Relaxed structures from a DFT study of an O vacancy near the interface of amorphous Al2O3 on amorphous InGa3Zn2O8

They can include metastable forms and reference structures, such as a clean host or a free molecule. Learned potentials proposed many of the starting structures, and made any amorphous part.

A periodic cell (Al52Ga30In10O157Zn20), relaxed in r2SCAN:
269
Lattice="11 0 0 0 11 0 0 0 25.3497" pbc="T T T"
Ga 8.371 3.939 0.238
O 7.897 9.414 0.182
O 0.304 9.925 0.266
In 2.512 3.913 0.469
O 5.575 7.187 0.592
Zn 7.628 0.381 0.744
Zn 3.643 0.672 0.717
Ga 9.602 9.113 0.919
Ga 5.54 5.241 0.964
Ga 3.462 7.364 0.989
O 3.687 5.486 1.139
O 8.974 5.498 1.113
O 5.818 3.22 1.202
O 1.542 7.752 1.177
In 0.019 6.212 1.288
O 8.986 2.84 1.593
O 3.026 2.287 1.668
Zn 10.921 2.857 1.734
O 3.318 10.057 1.685
O 0.373 0.983 1.789
Zn 1.451 9.733 1.91
O 8.999 10.582 2.105
O 6.273 0.374 2.155
O 0.842 4.441 2.279
O 9.863 7.819 2.3
Ga 6.031 2.114 2.625
Zn 8.298 6.413 2.738
O 6.01 5.534 2.78
O 3.956 7.799 2.767
O 7.239 8.026 2.966
Ga 10.276 0.377 3.2
Zn 8.72 3.665 3.295
Ga 5.64 7.301 3.37
Ga 3.865 9.832 3.42
In 7.29 10.026 3.446
Ga 2.829 2.012 3.452
O 0.381 9.828 3.591
O 0.922 6.704 3.765
O 7.283 2.479 3.918
O 4.641 2.554 3.858
Zn 4.78 4.599 3.913
Ga 10.698 8.072 3.946
Ga 1.266 4.799 4.05
O 2.877 0.323 4.075
O 9.983 1.918 4.245
O 8.707 5.268 4.277
Zn 2.757 7.133 4.28
O 5.434 9.722 4.358
O 1.751 2.948 4.556
O 3.092 5.232 4.658
O 8.697 10.708 4.871
O 2.97 8.89 4.999
Zn 1.634 10.334 5.108
Ga 8.28 1.541 5.201
O 5.226 7.194 5.179
Ga 5.433 2.452 5.582
O 5.86 4.261 5.62
O 10.001 7.985 5.605
O 0.48 4.712 5.77
Zn 10.652 2.934 5.851
Ga 4.644 8.827 5.957
O 6.611 1.125 6.054
In 7.78 5.012 6.18
Zn 4.766 5.864 6.439
O 8.703 2.886 6.497
In 2.404 3.887 6.517
Zn 10.705 6.32 6.574
O 3.977 2.417 6.728
In 9.071 9.557 6.66
O 0.567 10.292 6.659
O 4.504 10.431 6.955
O 7.017 9.139 7.124
O 0.908 2.483 7.397
O 1.326 7.029 7.395
Ga 6.288 10.812 7.354
O 9.153 5.75 7.498
Zn 1.511 0.635 7.635
O 6.298 5.964 7.675
O 4.196 8 7.731
Ga 0.848 8.726 7.709
O 3.607 5.077 7.771
O 8.73 0.225 8.057
Ga 4.359 1.895 8.448
O 10.106 8.818 8.411
In 7.956 2.231 8.47
Ga 3.819 9.745 8.615
O 6.051 1.159 8.669
Zn 2.806 6.689 8.703
In 6.15 7.815 8.73
O 3.062 0.686 8.847
O 2.021 9.393 8.912
Ga 5.386 4.807 8.958
Ga 0.304 2.706 9.154
O 7.06 3.981 9.215
Zn 8.701 5.115 9.232
O 9.605 3.239 9.544
O 5.414 9.664 9.611
O 0.157 0.862 9.672
O 4.417 3.265 9.677
Ga 9.498 10.929 9.762
O 1.476 3.938 9.872
Ga 9.513 7.887 9.855
O 4.796 6.297 9.963
O 7.747 7.436 9.979
Zn 1.777 10.948 10.257
Zn 6.242 0.195 10.507
O 9.934 6.203 10.479
O 8.122 1.001 10.561
O 1.948 6.866 10.614
Ga 2.976 3.327 10.797
O 9.797 9.454 10.95
In 0.628 5.333 11.284
O 2.852 9.789 11.32
O 2.365 1.704 11.472
In 9.1 2.631 11.588
Ga 4.413 6.334 11.749
Zn 7.904 6.399 11.661
Ga 2.099 8.247 11.822
O 5.199 0.932 12.005
O 3.347 4.708 12.022
O 8.196 4.514 12.11
O 10.983 3.397 12.247
O 6.074 6.824 12.447
Zn 3.504 0.175 12.45
O 10.166 1.021 12.709
Ga 0.971 1.55 12.725
Ga 9.832 9.116 12.779
O 3.469 7.49 12.907
O 8.485 7.833 13.035
O 0.57 8.26 12.994
Ga 6.011 1.798 13.328
O 1.822 0.043 13.515
O 5.663 3.631 13.508
Al 7.342 4.149 13.544
O 0.368 5.529 13.453
Ga 6.707 8.259 13.483
O 7.837 2.27 13.56
Zn 3.785 4.043 13.727
O 6.581 10.062 13.772
O 1.653 2.723 14.031
Al 0.279 3.857 14.011
Ga 9.211 1.025 14.332
Al 0.629 7.021 14.278
O 9.663 10.09 14.356
O 7.473 5.511 14.702
Al 3.714 7.537 14.69
O 10.114 2.726 15.047
O 4.172 5.735 14.978
O 5.525 1.375 15.123
O 5.765 7.621 15.071
O 3.34 9.298 15.112
Al 1.96 10.479 15.139
O 2.076 6.863 15.233
O 10.29 7.329 15.347
Al 6.484 10.854 15.308
O 3.43 3.486 15.641
Al 5.85 5.813 15.579
Al 8.686 6.579 15.65
Al 1.866 2.629 15.835
O 0.977 4.292 15.819
Al 9.919 9.058 15.805
O 8.087 0.459 15.868
Al 2.596 5.257 15.886
O 2.269 0.953 16.09
O 8.239 8.306 16.063
O 0.612 9.725 16.082
Al 4.915 2.691 16.211
O 5.891 4.151 16.444
O 5.747 9.832 16.505
Al 9.762 3.562 16.56
O 9.047 5.162 16.698
Al 4.087 9.359 16.736
Al 6.567 8.239 16.751
O 8.139 2.864 17.055
O 6.826 6.377 17.099
O 4.216 7.665 17.105
Al 7.39 4.475 17.33
Al 8.033 1.18 17.509
O 2.699 5.362 17.634
O 2.925 10.185 17.648
O 4.415 1.923 17.684
O 1.657 2.622 17.786
Al 1.166 9.625 17.815
Al 2.777 0.993 17.97
O 10.398 3.443 18.219
Al 3.013 7.027 18.209
O 1.519 7.943 18.218
O 10.354 9.127 18.275
O 6.635 0.571 18.351
O 9.525 0.831 18.415
Al 1.374 4.388 18.404
O 6.946 8.53 18.472
O 1.026 0.265 18.625
O 0.205 5.703 18.566
Al 0.068 1.832 18.65
Al 7.375 6.847 18.936
O 7.679 4.808 19.042
Al 10.884 7.438 18.977
Al 9.577 5.075 19.076
O 9.121 6.861 19.079
Al 5.252 1.524 19.244
Al 9.606 10.295 19.392
Al 6.481 10.008 19.486
O 4.789 9.349 19.621
O 3.497 0.917 19.701
O 3.575 6.812 19.839
O 6.107 2.901 20.12
O 2.006 4.293 20.12
O 6.065 6.417 20.055
O 8.107 10.163 20.229
O 0.609 1.949 20.318
Al 1.129 0.183 20.536
O 5.822 0.452 20.643
Al 6.23 4.687 20.554
Al 5.025 7.834 20.635
O 2.177 9.736 20.58
O 9.937 4.68 20.739
O 0.332 7.45 20.695
Al 3.87 10.422 20.718
O 10.556 10.42 20.831
Al 3.076 5.524 20.902
Al 1.45 3.071 21.317
O 4.488 4.571 21.378
O 6.428 8.667 21.43
Al 6.701 1.796 21.506
Al 0.197 5.828 21.639
Al 1.843 8.176 21.569
O 3.727 8.314 21.875
Al 7.761 9.631 21.898
O 8.374 2.375 21.961
O 7.296 4.903 22.022
O 1.959 6.296 22.012
Al 8.961 4.225 22.179
O 1.163 0.428 22.312
O 2.82 2.464 22.28
O 0.588 4.049 22.455
O 4.033 10.956 22.495
Al 10.749 10.227 22.645
Al 4.257 3.403 22.694
O 9.225 9.084 22.725
O 7.227 0.157 22.829
O 5.744 2.473 22.844
O 9.868 6.045 22.794
O 0.929 8.857 23.041
Al 2.624 0.85 23.099
O 5.11 6.443 23.22
Al 6.664 5.803 23.436
Al 8.586 1.442 23.487
Al 4.316 7.945 23.481
Al 5.5 10.852 23.532
Al 9.344 7.5 23.57
O 10.064 0.523 23.883
O 9.348 3.734 23.936
O 7.661 7.153 24.015
Al 0.109 3.99 24.122
O 5.524 9.169 24.074
O 4.132 3.529 24.438
O 2.985 8.036 24.614
O 2.191 0.577 24.738
Al 5.781 2.626 24.787
O 6.704 4.614 24.803
Al 1.154 8.41 24.794
O 5.177 0.902 24.893
O 7.594 1.949 24.867
O 0.98 5.208 25.011
O 10.37 7.731 24.987
O 0.588 2.614 25.107
Al 6.683 8.239 25.067
Al 0.486 0.776 25.278

A periodic cell (Al52Ga30In10O157Zn20), relaxed in r2SCAN:
269
Lattice="11 0 0 0 11 0 0 0 25.3497" pbc="T T T"
Ga 8.365 3.898 0.229
O 7.864 9.37 0.231
O 0.286 9.898 0.28
In 2.514 3.894 0.425
Zn 7.558 0.325 0.716
Zn 3.608 0.678 0.685
O 5.617 7.183 0.749
Ga 9.584 9.086 0.931
Ga 5.542 5.225 0.963
Ga 3.426 7.328 1.011
O 5.781 3.186 1.205
O 3.682 5.458 1.162
O 8.937 5.457 1.168
O 1.507 7.718 1.205
In 10.972 6.183 1.259
O 8.977 2.817 1.613
O 2.986 2.291 1.679
Zn 10.924 2.864 1.691
O 3.29 10.104 1.73
O 0.358 0.982 1.756
Zn 1.44 9.703 1.9
O 8.978 10.551 2.138
O 6.266 0.35 2.183
O 0.769 4.46 2.337
O 9.857 7.794 2.335
Ga 6.03 2.095 2.621
O 6.001 5.498 2.805
Zn 8.295 6.406 2.776
O 3.917 7.815 2.781
O 7.247 7.995 3.118
Ga 10.286 0.377 3.152
Zn 8.685 3.686 3.27
Ga 5.609 7.279 3.32
Ga 2.812 2.014 3.46
Ga 3.841 9.864 3.453
In 7.276 10.011 3.474
O 0.373 9.831 3.599
O 4.639 2.54 3.869
O 7.274 2.459 3.938
Zn 4.758 4.575 3.905
O 0.941 6.718 3.884
Ga 10.703 8.074 3.966
O 2.853 0.347 4.13
Ga 1.255 4.812 4.086
O 10.01 1.853 4.274
O 8.717 5.242 4.312
Zn 2.788 7.137 4.331
O 5.406 9.779 4.405
O 1.745 2.946 4.587
O 3.097 5.209 4.683
O 8.645 10.684 4.93
O 2.936 8.918 5.038
Zn 1.59 10.356 5.13
Ga 8.308 1.53 5.2
O 5.135 7.227 5.153
Ga 5.477 2.459 5.569
O 5.896 4.267 5.624
O 10.028 8.005 5.643
O 0.516 4.698 5.835
Zn 10.712 2.896 5.856
Ga 4.603 8.857 5.976
O 6.65 1.162 6.119
In 7.808 4.99 6.22
Zn 4.797 5.862 6.402
O 8.76 2.868 6.488
In 2.433 3.863 6.542
Zn 10.743 6.331 6.595
O 4.041 2.438 6.746
In 9.118 9.581 6.694
O 0.544 10.303 6.691
O 4.518 10.456 6.996
O 7.079 9.175 7.204
O 0.951 2.451 7.442
Ga 6.297 10.82 7.374
O 9.187 5.747 7.497
O 1.338 7.059 7.464
O 6.309 6.03 7.641
O 3.642 5.097 7.748
Zn 1.503 0.581 7.778
O 4.204 8.055 7.786
Ga 0.855 8.75 7.763
O 8.855 0.258 8.077
Ga 4.44 1.925 8.461
In 8.028 2.212 8.457
O 10.119 8.865 8.479
O 6.118 1.161 8.703
Zn 2.884 6.713 8.7
Ga 3.849 9.795 8.68
In 6.178 7.835 8.769
O 3.142 0.751 8.918
Ga 5.442 4.841 8.925
O 2.015 9.557 8.895
O 7.118 3.998 9.04
Ga 0.359 2.745 9.21
Zn 8.78 5.116 9.255
O 9.631 3.214 9.516
O 5.468 9.696 9.64
O 0.242 0.884 9.718
O 4.508 3.307 9.667
O 1.612 3.973 9.789
Ga 9.592 10.924 9.78
Ga 9.525 7.91 9.923
O 4.864 6.307 9.958
O 7.788 7.366 9.977
Zn 1.891 0.066 10.386
O 10.06 6.226 10.38
Zn 6.291 0.224 10.563
O 8.199 0.98 10.566
O 2.096 6.955 10.603
Ga 3.075 3.369 10.804
O 9.828 9.478 10.997
In 0.767 5.408 11.179
O 2.975 9.829 11.335
O 2.441 1.795 11.534
In 9.125 2.574 11.648
Zn 7.876 6.349 11.709
Ga 4.457 6.373 11.759
Ga 2.203 8.3 11.892
O 5.295 1.02 12.037
O 10.993 3.495 11.974
O 3.488 4.71 12.025
O 8.198 4.475 12.08
O 6.103 6.899 12.409
Zn 3.636 0.209 12.524
O 10.273 1.09 12.841
Ga 1.047 1.652 12.805
Ga 9.876 9.124 12.854
O 3.511 7.478 12.964
O 8.527 7.845 12.972
O 0.652 8.337 13.006
O 0.53 5.635 13.281
Ga 6.15 1.869 13.379
O 1.937 0.137 13.506
Ga 6.761 8.255 13.523
O 7.998 2.192 13.626
O 5.909 3.692 13.586
Al 7.707 4.098 13.724
Al 10.893 4.053 13.731
Zn 4.026 4.143 13.754
O 6.597 10.052 13.755
O 1.262 2.929 14.089
Al 0.703 7.046 14.263
O 9.737 10.034 14.448
Ga 9.466 0.956 14.592
O 7.545 5.567 14.753
Al 3.755 7.503 14.803
O 4.227 5.708 15.011
O 5.523 1.37 15.098
O 5.804 7.608 15.069
O 3.38 9.314 15.065
Al 2.019 10.502 15.124
O 2.107 6.779 15.239
O 10.37 7.302 15.349
Al 6.504 10.858 15.292
O 3.309 3.437 15.511
Al 5.906 5.784 15.596
Al 8.804 6.508 15.701
Al 1.498 2.531 15.843
O 8.092 0.393 15.895
O 10.572 1.922 15.891
Al 2.579 5.143 15.897
O 2.338 0.973 16.039
Al 9.991 9.008 15.96
O 0.718 9.68 16.045
O 8.297 8.225 16.067
Al 4.823 2.701 16.159
O 0.894 4.285 16.202
Al 9.93 3.573 16.446
O 5.885 4.114 16.436
O 5.779 9.814 16.485
Al 6.625 8.219 16.714
Al 4.109 9.384 16.699
O 9.073 5.171 16.863
O 8.193 2.87 16.95
O 4.12 7.672 16.989
O 6.766 6.365 17.14
Al 7.405 4.415 17.332
Al 8.069 1.212 17.476
O 2.745 5.331 17.635
O 2.975 10.21 17.645
O 4.408 1.957 17.661
O 1.641 2.525 17.826
Al 1.223 9.631 17.773
Al 2.781 1.033 17.927
O 10.278 9.114 18.096
Al 1.286 4.353 18.24
Al 2.982 7.005 18.16
O 1.504 7.963 18.226
O 6.636 0.614 18.317
O 10.389 3.456 18.255
O 6.933 8.539 18.439
O 9.462 0.809 18.491
O 0.989 0.197 18.614
Al 0.03 1.803 18.585
O 0.215 5.734 18.581
Al 7.348 6.836 18.909
Al 10.856 7.435 18.947
Al 9.571 5.055 18.984
O 7.62 4.784 19.056
O 9.093 6.865 19.068
Al 5.243 1.561 19.211
Al 6.482 10.066 19.371
Al 9.56 10.238 19.35
O 3.515 0.935 19.671
O 4.839 9.353 19.671
O 3.566 6.826 19.794
O 1.968 4.256 20.039
O 6.071 2.92 20.124
O 6.063 6.443 20.072
O 8.059 10.051 20.224
O 0.565 1.883 20.294
Al 1.082 0.137 20.501
Al 6.24 4.707 20.518
O 5.835 0.471 20.621
O 2.21 9.737 20.597
O 9.876 4.709 20.701
O 0.287 7.497 20.672
Al 5.012 7.83 20.657
Al 3.885 10.472 20.684
Al 3.029 5.492 20.796
O 10.533 10.313 20.788
Al 1.409 3.055 21.232
O 4.462 4.606 21.377
Al 6.666 1.829 21.484
Al 0.145 5.833 21.548
Al 1.833 8.145 21.539
O 6.356 8.553 21.646
O 1.906 6.25 21.925
O 3.693 8.207 21.904
Al 7.705 9.559 21.898
O 8.344 2.346 21.983
O 7.274 4.887 22.031
O 2.779 2.448 22.244
Al 8.956 4.213 22.159
O 1.113 0.372 22.298
O 0.526 3.995 22.403
O 4.021 10.937 22.488
Al 10.721 10.163 22.608
Al 4.216 3.402 22.66
O 9.191 9.052 22.734
O 5.713 2.47 22.843
O 9.882 6.04 22.785
O 7.201 0.09 22.861
O 0.907 8.807 23.046
Al 2.582 0.827 23.051
Al 8.53 1.347 23.468
Al 6.655 5.767 23.451
O 5.077 6.379 23.455
Al 4.293 7.904 23.502
Al 5.472 10.797 23.539
Al 9.326 7.471 23.566
O 10.035 0.475 23.885
O 9.329 3.777 23.948
Al 0.095 3.982 24.075
O 7.658 7.105 24.061
O 5.457 9.139 24.169
O 4.102 3.49 24.422
O 2.167 0.568 24.709
O 2.96 8.01 24.653
Al 5.763 2.604 24.766
O 6.696 4.572 24.828
Al 1.131 8.381 24.792
O 5.181 0.871 24.906
O 7.59 1.918 24.87
O 0.971 5.178 25.012
O 10.338 7.703 25.008
O 0.564 2.606 25.088
Al 6.654 8.191 25.085
Al 0.453 0.756 25.232

A periodic cell (Al52Ga30In10O157Zn20, charge +1, net moment 1 μB), relaxed in r2SCAN:
269
Lattice="11 0 0 0 11 0 0 0 25.3497" pbc="T T T"
Ga 8.363 3.934 0.246
O 7.888 9.399 0.205
O 0.296 9.927 0.282
In 2.515 3.924 0.451
O 5.585 7.194 0.621
Zn 7.596 0.351 0.736
Zn 3.618 0.694 0.719
Ga 9.601 9.113 0.929
Ga 5.546 5.245 0.958
Ga 3.467 7.368 0.988
O 3.692 5.489 1.149
O 8.964 5.499 1.126
O 5.83 3.221 1.212
O 1.545 7.752 1.182
In 0.009 6.217 1.273
O 8.978 2.852 1.619
O 3.018 2.315 1.675
Zn 10.921 2.881 1.728
O 3.319 10.08 1.695
O 0.368 1.004 1.787
Zn 1.459 9.731 1.904
O 8.998 10.581 2.123
O 6.281 0.379 2.179
O 0.817 4.47 2.307
O 9.874 7.819 2.316
Ga 6.052 2.12 2.631
O 6.027 5.541 2.778
Zn 8.312 6.421 2.755
O 3.967 7.826 2.764
O 7.26 8.032 3.017
Ga 10.284 0.397 3.187
Zn 8.709 3.693 3.301
Ga 5.647 7.308 3.348
Ga 3.886 9.867 3.418
Ga 2.842 2.046 3.458
In 7.305 10.036 3.46
O 0.393 9.854 3.591
O 0.962 6.739 3.811
O 4.659 2.578 3.861
Zn 4.793 4.61 3.898
Ga 10.727 8.096 3.942
O 7.282 2.487 3.955
O 2.909 0.362 4.079
Ga 1.281 4.837 4.059
O 10.005 1.921 4.264
O 8.724 5.279 4.306
Zn 2.8 7.162 4.294
O 5.445 9.782 4.379
O 1.763 2.973 4.575
O 3.12 5.246 4.669
O 8.697 10.731 4.894
O 2.982 8.93 5.009
Zn 1.652 10.383 5.086
Ga 8.318 1.568 5.224
O 5.208 7.242 5.161
Ga 5.49 2.483 5.568
O 5.898 4.295 5.616
O 10.038 8.023 5.606
Zn 10.697 2.964 5.843
O 0.517 4.747 5.791
Ga 4.655 8.879 5.952
O 6.663 1.182 6.125
In 7.809 5.034 6.214
Zn 4.805 5.883 6.4
O 8.762 2.909 6.522
In 2.445 3.91 6.509
Zn 10.747 6.367 6.562
O 4.029 2.456 6.719
In 9.1 9.592 6.652
O 0.624 10.35 6.655
O 4.538 10.472 6.975
O 7.059 9.177 7.144
O 0.933 2.543 7.432
O 1.363 7.065 7.421
Ga 6.318 10.838 7.385
O 9.195 5.811 7.51
O 6.321 6.034 7.643
Zn 1.519 0.69 7.666
O 4.221 8.058 7.741
Ga 0.924 8.784 7.679
O 3.652 5.111 7.76
O 8.78 0.247 8.085
O 10.175 8.858 8.338
Ga 4.41 1.921 8.43
In 7.991 2.222 8.489
Ga 3.854 9.797 8.641
O 6.083 1.171 8.712
Zn 2.891 6.758 8.655
In 6.169 7.854 8.726
O 3.095 0.736 8.844
Ga 5.404 4.842 8.915
O 2.056 9.428 8.939
O 7.077 4.001 9.039
Ga 0.292 2.732 9.183
Zn 8.765 5.064 9.189
O 0.213 0.881 9.64
O 9.607 3.257 9.622
O 5.455 9.707 9.631
O 4.439 3.292 9.657
Ga 9.537 7.961 9.744
Ga 9.539 0.012 9.801
O 1.484 3.909 9.95
O 4.888 6.321 9.962
O 7.787 7.523 9.95
Zn 1.853 0.01 10.282
O 10.017 6.307 10.433
Zn 6.27 0.247 10.571
O 8.167 1.058 10.583
O 2.235 6.878 10.677
Ga 3.021 3.266 10.805
O 9.828 9.487 10.898
In 0.721 5.43 11.209
O 2.949 9.842 11.323
O 2.405 1.662 11.499
Zn 8.191 6.418 11.504
Ga 4.206 6.318 11.667
In 9.03 2.687 11.765
O 7.923 4.553 11.95
Ga 2.175 8.331 11.872
O 3.379 4.63 12.016
O 5.305 1.023 12.085
O 10.657 3.833 12.371
Zn 3.697 0.122 12.531
O 5.988 6.519 12.543
O 10.335 1.088 12.729
Ga 9.819 9.076 12.704
Ga 1.119 1.364 12.831
O 3.527 7.55 12.948
O 8.433 7.812 12.903
O 0.588 8.307 12.944
Al 6.752 4.984 13.131
O 1.015 5.688 13.299
Ga 6.177 1.924 13.4
O 7.997 1.94 13.53
O 5.643 3.685 13.499
Ga 6.675 8.119 13.518
O 2.008 10.951 13.602
O 6.476 9.91 13.743
Zn 3.73 3.962 13.76
O 1.641 2.748 13.923
Al 0.521 4.107 13.858
Al 0.754 7.096 14.269
O 9.671 10.012 14.277
Ga 9.33 0.916 14.406
O 7.344 5.66 14.666
Al 3.752 7.547 14.749
O 4.137 5.708 14.98
O 5.53 1.374 15.118
O 5.709 7.606 15.111
O 10.262 7.221 15.182
O 3.406 9.291 15.183
Al 6.449 10.794 15.247
Al 2.017 10.432 15.267
O 2.106 6.955 15.355
O 10.399 2.203 15.49
O 3.303 3.434 15.643
O 0.927 4.38 15.632
Al 8.661 6.472 15.641
Al 5.777 5.811 15.696
Al 9.907 8.97 15.717
Al 1.597 2.607 15.799
O 8.065 0.273 15.879
Al 2.567 5.252 15.869
O 8.268 8.22 16.045
O 2.181 0.979 16.111
O 0.582 9.631 16.076
Al 4.818 2.662 16.216
O 5.786 4.145 16.488
O 5.769 9.803 16.522
Al 9.6 3.317 16.587
O 8.96 4.965 16.552
Al 6.609 8.229 16.776
Al 4.122 9.327 16.83
O 7.952 2.709 17.006
O 6.838 6.347 17.124
O 4.255 7.626 17.169
Al 7.327 4.36 17.331
Al 7.954 1.026 17.499
O 2.716 5.325 17.621
O 2.855 10.162 17.597
O 4.343 1.888 17.698
O 1.512 2.674 17.775
Al 1.109 9.564 17.843
Al 2.7 0.981 17.958
Al 3.014 6.986 18.221
O 1.507 7.875 18.229
O 10.132 3.336 18.274
O 10.356 9.05 18.347
O 6.561 0.49 18.396
O 9.457 0.74 18.418
Al 1.487 4.367 18.485
O 6.982 8.49 18.5
O 0.98 0.252 18.607
O 0.219 5.57 18.591
Al 10.963 1.806 18.654
Al 7.378 6.776 18.923
O 7.639 4.728 19.037
O 9.132 6.732 19.003
Al 10.878 7.34 18.981
Al 9.572 4.935 19.091
Al 5.197 1.463 19.253
Al 9.579 10.237 19.415
Al 6.458 9.945 19.539
O 4.747 9.306 19.579
O 3.429 0.867 19.705
O 3.568 6.756 19.853
O 6.061 2.844 20.137
O 6.068 6.38 20.06
O 2.071 4.245 20.173
O 0.588 1.941 20.306
O 8.087 10.158 20.268
Al 1.118 0.17 20.518
Al 6.223 4.639 20.547
Al 5.006 7.794 20.608
O 2.14 9.697 20.569
O 5.751 0.398 20.68
O 0.306 7.386 20.702
Al 3.845 10.37 20.728
O 9.913 4.647 20.781
O 10.543 10.408 20.84
Al 3.092 5.505 20.967
Al 1.448 3.021 21.337
O 4.506 4.553 21.424
O 6.398 8.674 21.383
Al 6.671 1.743 21.509
Al 1.811 8.149 21.566
Al 0.185 5.79 21.668
O 3.716 8.305 21.854
Al 7.739 9.607 21.919
O 8.345 2.341 21.969
O 7.279 4.873 22.028
O 1.952 6.286 22.041
Al 8.924 4.165 22.189
O 1.149 0.424 22.302
O 2.823 2.431 22.3
O 0.605 4.027 22.465
O 3.999 10.91 22.521
Al 10.736 10.22 22.64
Al 4.261 3.362 22.708
O 9.211 9.067 22.738
O 7.211 0.133 22.847
O 9.888 6.021 22.846
O 5.734 2.417 22.868
O 0.914 8.848 23.045
Al 2.605 0.821 23.105
O 5.101 6.452 23.242
Al 6.653 5.793 23.428
Al 8.566 1.414 23.495
Al 4.304 7.957 23.466
Al 5.478 10.851 23.539
Al 9.346 7.486 23.581
O 10.055 0.511 23.893
O 9.335 3.709 23.945
O 7.654 7.145 24.006
Al 0.094 3.995 24.12
O 5.529 9.161 24.064
O 4.141 3.516 24.452
O 2.985 8.051 24.618
O 2.169 0.575 24.747
Al 5.781 2.604 24.803
O 6.703 4.615 24.808
Al 1.152 8.415 24.797
O 5.176 0.881 24.925
O 7.59 1.933 24.885
O 0.977 5.206 25.016
O 10.363 7.733 25.005
O 0.578 2.623 25.115
Al 6.679 8.229 25.059
Al 0.466 0.782 25.278
